Relaxed structures from a DFT study of Sc on Ir's site in Ir (Fm-3m)

They can include metastable forms and reference structures, such as a clean host or a free molecule. Learned potentials proposed many of the starting structures, and made any amorphous part.

A periodic cell (Ir107Sc), relaxed in PBEsol:
108
Lattice="0 0 11.4899 11.4899 0 0 0 11.4899 0" pbc="T T T"
Ir 1.913 0.004 1.912
Ir 5.733 0.003 1.921
Ir 9.582 0.004 1.922
Ir 3.827 1.92 1.913
Ir 7.657 1.927 1.921
Ir 11.488 1.92 1.913
Ir 1.913 3.835 1.916
Ir 5.741 3.833 1.913
Ir 9.574 3.834 1.913
Ir -0.001 5.749 1.916
Ir 3.826 5.748 1.916
Ir 7.657 5.748 1.912
Ir 1.913 7.661 1.916
Ir 5.741 7.663 1.913
Ir 9.574 7.663 1.912
Ir 3.827 9.576 1.913
Ir 7.657 9.568 1.922
Ir 11.488 9.577 1.913
Ir 0.014 0.003 3.843
Ir 3.811 0.003 3.843
Ir 7.658 0.004 3.815
Ir 1.912 1.923 3.828
Ir 5.741 1.92 3.827
Ir 9.574 1.92 3.826
Ir 3.828 3.832 3.825
Ir 7.658 3.85 3.843
Ir 11.487 3.832 3.825
Ir 1.912 5.748 3.827
Ir 5.738 5.748 3.828
Ir 9.578 5.749 3.827
Ir 7.658 7.647 3.843
Ir 3.828 7.664 3.826
Ir 11.487 7.665 3.825
Ir 1.912 9.574 3.827
Ir 5.741 9.576 3.826
Ir 9.575 9.576 3.826
Ir 1.913 0.003 5.741
Ir 5.742 0.003 5.741
Ir 9.573 0.003 5.741
Ir 3.826 1.924 5.741
Ir 7.657 1.918 5.741
Ir 11.489 1.923 5.742
Ir 1.913 3.834 5.741
Ir 5.738 3.834 5.742
Ir 9.578 3.835 5.742
Ir 3.828 5.748 5.741
Ir 7.657 5.748 5.741
Ir 11.487 5.748 5.741
Ir 1.912 7.663 5.741
Ir 5.738 7.662 5.742
Ir 9.577 7.662 5.742
Ir 3.826 9.573 5.741
Ir 7.658 9.578 5.741
Ir 11.489 9.573 5.742
Ir 0.015 0.004 7.639
Ir 3.811 0.004 7.639
Ir 7.657 3.85 7.639
Ir 7.657 7.646 7.639
Ir 7.657 0.003 7.668
Ir 1.913 1.923 7.655
Ir 5.742 1.92 7.656
Ir 9.574 1.92 7.656
Ir 3.828 3.833 7.657
Ir 11.487 3.833 7.657
Ir 1.913 5.748 7.656
Ir 5.738 5.748 7.655
Ir 9.578 5.748 7.655
Ir 3.828 7.664 7.657
Ir 11.488 7.664 7.657
Ir 1.913 9.574 7.655
Ir 5.741 9.577 7.656
Ir 9.574 9.577 7.656
Ir 1.913 0.003 9.571
Ir 5.732 0.003 9.561
Ir 9.584 0.003 9.56
Ir 3.828 1.92 9.57
Ir 7.658 1.929 9.561
Ir 11.488 1.92 9.57
Ir 1.912 3.834 9.566
Ir 5.741 3.833 9.569
Ir 9.574 3.833 9.57
Ir 3.827 5.748 9.566
Ir 7.658 5.748 9.571
Ir 11.488 5.748 9.566
Ir 1.913 7.662 9.567
Ir 5.741 7.663 9.569
Ir 9.574 7.663 9.57
Ir 3.827 9.576 9.569
Ir 7.658 9.567 9.56
Ir 11.488 9.577 9.57
Ir 3.84 0.003 11.486
Sc 7.658 0.003 11.485
Ir 11.475 0.003 11.486
Ir 1.913 1.918 11.486
Ir 5.733 1.928 11.486
Ir 9.583 1.929 11.486
Ir 7.658 3.822 11.486
Ir 0.015 3.85 11.486
Ir 3.811 3.85 11.487
Ir 1.913 5.748 11.485
Ir 5.742 5.748 11.486
Ir 9.573 5.748 11.487
Ir 0.015 7.646 11.486
Ir 3.811 7.646 11.486
Ir 7.657 7.675 11.486
Ir 1.913 9.578 11.486
Ir 5.732 9.568 11.486
Ir 9.584 9.568 11.486
